Relaxed structures: PtSSe on MoTeSe

In the stack, the two sheets are strained by up to about 3% to share a cell.

The stack (Mo13Pt12S12Se25Te13), relaxed in r2SCAN+rVV10:
75
Lattice="12.4186 0 0 -6.2093 10.7548 0 0 0 23.5376" pbc="T T F"
Te 7.165 0.276 7.008
Te 3.821 1.103 7.008
Te 0.478 1.93 7.007
Te 9.552 2.757 7.008
Te 6.209 3.585 7.008
Te 2.866 4.412 7.008
Te -0.478 5.239 7.008
Te 8.597 6.067 7.008
Te 5.254 6.894 7.007
Te 1.911 7.721 7.008
Te -1.433 8.549 7.008
Te -4.777 9.376 7.007
Te 4.299 10.203 7.007
Mo -0.001 0 8.849
Mo 9.074 0.827 8.852
Mo 5.732 1.655 8.853
Mo 2.387 2.483 8.852
Mo -0.957 3.31 8.852
Mo 8.12 4.136 8.853
Mo 4.776 4.962 8.853
Mo 1.433 5.79 8.852
Mo -1.91 6.619 8.852
Mo 7.166 7.445 8.85
Mo 3.821 8.271 8.851
Mo 0.478 9.1 8.852
Mo -2.865 9.929 8.851
Se 0.472 1.931 10.448
Se 5.258 6.892 10.449
Se -4.775 9.379 10.441
Se 4.297 10.197 10.446
Se 7.163 0.274 10.456
Se 3.818 1.107 10.452
Se 9.551 2.756 10.455
Se 6.211 3.585 10.457
Se 2.864 4.413 10.456
Se -0.478 5.24 10.457
Se 8.602 6.068 10.452
Se 1.911 7.719 10.455
Se -1.432 8.552 10.453
Se 4.453 0.167 13.949
Se 7.555 1.964 13.944
Se -1.758 3.755 13.945
Se 4.451 3.754 13.945
Se 1.346 5.548 13.944
Se 7.551 5.544 13.948
Se -1.761 7.336 13.947
Se 4.445 7.343 13.95
Se 1.344 9.134 13.945
Se 10.659 0.175 13.953
Se 1.351 1.964 13.951
Se -4.865 9.129 13.956
Pt 0.312 0.171 15.316
Pt 6.521 0.17 15.314
Pt 3.416 1.963 15.315
Pt 9.624 1.964 15.315
Pt 0.31 3.756 15.314
Pt 6.519 3.755 15.315
Pt -2.793 5.548 15.313
Pt 3.415 5.547 15.313
Pt 0.311 7.34 15.313
Pt 6.519 7.339 15.316
Pt -2.793 9.132 15.315
Pt 3.414 9.133 15.315
S 2.38 0.17 16.547
S 8.589 0.171 16.548
S -0.726 1.962 16.548
S 5.484 1.961 16.549
S 2.379 3.755 16.548
S 8.587 3.756 16.549
S -0.726 5.547 16.546
S 5.484 5.547 16.548
S -3.831 7.338 16.548
S 2.379 7.339 16.547
S -0.725 9.133 16.548
S 5.483 9.133 16.548
